Relaxed structures: P21/c Pd7Se2(001) on Cmc21 Bi2GeO5(100)

1 cell of Pd7Se2(001) on 1 of Bi2GeO5(100), with [010] along [001]; the film is strained by −0.1% and −1.5% in the plane and +1.4% along its normal. The learned potential PET-MAD placed the film on the substrate, for up to three pairs of terminations. DFT then relaxed up to 6 Å on each side of the interface, with the rest of the substrate held and the rest of the film rigid, and the same atoms of each slab alone.

The interface (12 Bi, 6 Ge, 30 O, 21 Pd and 6 Se atoms), relaxed in r2SCAN+rVV10:
75
Lattice="5.356 0 0 0 5.4836 0 0 0 51.2" pbc="T T F"
O 4.488 0.635 6.753
O 1.809 4.865 6.75
Bi 2.648 1.027 7.644
Bi 5.326 4.469 7.639
O 0.733 0.476 9.132
O 3.412 5.013 9.129
O 3.947 2.351 9.964
O 1.27 3.139 9.961
Ge 2.904 3.795 10.249
Ge 0.226 1.696 10.25
O 0.362 1.156 11.898
O 3.04 4.335 11.896
Bi 2.695 1.226 12.896
Bi 0.017 4.258 12.896
O 4.139 0.052 14.166
O 1.461 2.69 14.195
O 4.139 2.794 14.195
O 1.461 5.431 14.166
Bi 0.017 1.516 15.465
Bi 2.695 3.968 15.465
O 3.13 1.806 16.578
O 0.452 3.678 16.578
O 1.132 0.492 18.098
Ge 2.844 1.027 18.098
Ge 0.166 4.457 18.098
O 3.81 4.992 18.098
O 3.13 1.806 19.618
O 0.452 3.678 19.618
Bi 0.017 1.516 20.731
Bi 2.695 3.968 20.731
O 4.139 0.052 22.031
O 1.461 2.69 22.001
O 4.139 2.794 22.001
O 1.461 5.431 22.031
Bi 2.695 1.226 23.3
Bi 0.017 4.258 23.3
O 0.354 1.055 24.286
O 3.096 4.456 24.399
Ge 0.179 1.675 25.899
Ge 2.845 3.722 25.947
O 1.159 3.166 26.041
O 3.827 2.214 26.075
O 0.6 0.61 27.184
O 3.218 4.616 27.383
Bi 2.503 0.933 28.331
Bi 5.174 3.955 29.191
O 4.224 0.361 29.738
O 1.54 5.123 29.729
Pd 0.492 1.541 30.566
Pd 3.233 4.481 31.124
Se 2.268 2.43 31.871
Pd 0.157 3.69 32.235
Pd 4.205 1.179 32.721
Pd 1.558 0.541 33.377
Pd 2.881 3.595 33.984
Se 4.906 4.967 34.347
Pd 0.328 2.57 34.808
Pd 3.392 1.081 35.451
Pd 1.175 5 36.167
Se 1.954 2.633 36.631
Pd 3.948 4.063 36.905
Pd 5.241 1.593 37.456
Pd 2.565 0.857 38.265
Pd 1.268 3.868 38.821
Se 4.626 5.293 39.09
Pd 3.696 2.886 39.686
Pd 0.681 1.526 40.277
Pd 2.876 5.356 40.8
Pd 0.191 4.355 41.297
Se 2.252 2.802 41.752
Pd 4.296 1.615 42.565
Pd 1.57 0.825 43.07
Pd 3.475 4.302 43.284
Pd 0.795 3.523 43.769
Se 5.08 0.147 44.474

The strained slab of P21/c Pd7Se2(001) alone (21 Pd and 6 Se atoms), relaxed in r2SCAN+rVV10:
27
Lattice="5.356 0 0 0 5.4836 0 0 0 26.88" pbc="T T F"
Se 2.393 2.264 6.631
Pd 0.778 0.513 6.959
Pd 3.307 4.435 7.569
Pd 0.725 3.374 7.985
Pd 3.932 1.619 8.367
Pd 1.526 0.631 9.463
Se 4.771 4.911 9.52
Pd 2.761 3.459 10.107
Pd 0.118 2.672 10.625
Pd 3.51 0.83 11.216
Pd 1.149 4.91 11.949
Se 1.998 2.541 12.376
Pd 3.991 3.97 12.649
Pd 5.284 1.5 13.201
Pd 2.608 0.764 14.01
Pd 1.311 3.775 14.565
Se 4.669 5.2 14.834
Pd 3.739 2.794 15.431
Pd 0.724 1.433 16.022
Pd 2.92 5.264 16.545
Pd 0.234 4.263 17.041
Se 2.295 2.709 17.496
Pd 4.339 1.522 18.31
Pd 1.613 0.733 18.814
Pd 3.518 4.21 19.028
Pd 0.838 3.43 19.513
Se 5.123 0.055 20.219

The interface (12 Bi, 6 Ge, 30 O, 21 Pd and 6 Se atoms), relaxed in r2SCAN+rVV10:
75
Lattice="5.356 0 0 0 5.4836 0 0 0 51.2" pbc="T T F"
O 4.488 0.635 6.828
O 1.809 4.865 6.825
Bi 2.648 1.027 7.719
Bi 5.326 4.469 7.714
O 0.733 0.476 9.207
O 3.412 5.013 9.204
O 3.947 2.351 10.039
O 1.27 3.139 10.036
Ge 0.226 1.696 10.325
Ge 2.904 3.795 10.324
O 0.362 1.156 11.973
O 3.04 4.335 11.971
Bi 2.695 1.226 12.97
Bi 0.017 4.258 12.97
O 4.139 0.052 14.241
O 1.461 5.431 14.241
O 1.461 2.69 14.27
O 4.139 2.794 14.27
Bi 0.017 1.516 15.54
Bi 2.695 3.968 15.54
O 3.13 1.806 16.653
O 0.452 3.678 16.653
O 1.132 0.492 18.173
Ge 2.844 1.027 18.173
Ge 0.166 4.457 18.173
O 3.81 4.992 18.173
O 3.13 1.806 19.693
O 0.452 3.678 19.693
Bi 0.017 1.516 20.806
Bi 2.695 3.968 20.806
O 4.139 0.052 22.106
O 1.461 2.69 22.076
O 4.139 2.794 22.076
O 1.461 5.431 22.106
Bi 2.695 1.226 23.376
Bi 0.017 4.258 23.376
O 0.386 1.067 24.404
O 3.044 4.411 24.401
Ge 0.199 1.689 26.014
Ge 2.866 3.755 25.995
O 3.861 2.265 26.159
O 1.197 3.176 26.207
O 0.593 0.634 27.321
O 3.362 4.789 27.29
Bi 2.568 0.976 28.444
Bi 5.191 4.136 29.046
O 1.666 4.971 29.59
O 4.242 0.346 29.783
Pd 3.195 4.308 31.074
Se 2.109 2.178 31.407
Pd 0.261 3.598 31.972
Pd 4.246 1.219 32.279
Pd 1.541 0.465 33.055
Pd 2.768 3.396 33.682
Se 4.719 4.914 33.883
Pd 0.174 2.451 34.476
Pd 3.276 0.949 35.117
Pd 1.004 4.901 35.715
Se 1.819 2.553 36.278
Pd 3.813 3.937 36.511
Pd 5.106 1.466 37.062
Pd 2.429 0.73 37.871
Pd 1.132 3.741 38.427
Se 4.49 5.167 38.696
Pd 3.712 2.822 39.157
Pd 0.669 1.397 39.837
Pd 2.653 5.092 40.44
Pd 5.313 4.288 40.964
Se 2.007 2.791 41.448
Pd 4.098 1.604 41.669
Pd 1.205 0.64 42.699
Pd 3.297 4.272 43.058
Pd 0.557 3.225 43.45
Pd 3.475 1.654 44.185
Se 5.041 5.326 44.427

The strained slab of P21/c Pd7Se2(001) alone (21 Pd and 6 Se atoms), relaxed in r2SCAN+rVV10:
27
Lattice="5.356 0 0 0 5.4836 0 0 0 26.88" pbc="T T F"
Se 2.305 2.054 6.69
Pd 3.421 4.222 7.3
Pd 0.776 3.452 7.895
Pd 4.213 1.497 8.069
Pd 1.628 0.624 8.618
Se 4.836 4.965 9.309
Pd 2.882 3.421 9.821
Pd 0.242 2.359 10.349
Pd 3.344 0.776 10.864
Pd 0.949 4.923 11.325
Se 1.955 2.488 12.058
Pd 3.911 3.885 12.318
Pd 5.204 1.415 12.869
Pd 2.527 0.679 13.678
Pd 1.23 3.69 14.233
Se 4.588 5.115 14.502
Pd 3.81 2.771 14.964
Pd 0.767 1.346 15.644
Pd 2.751 5.041 16.247
Pd 0.055 4.237 16.771
Se 2.105 2.74 17.255
Pd 4.196 1.553 17.476
Pd 1.303 0.589 18.506
Pd 3.395 4.221 18.865
Pd 0.655 3.174 19.256
Pd 3.574 1.603 19.992
Se 5.139 5.275 20.233
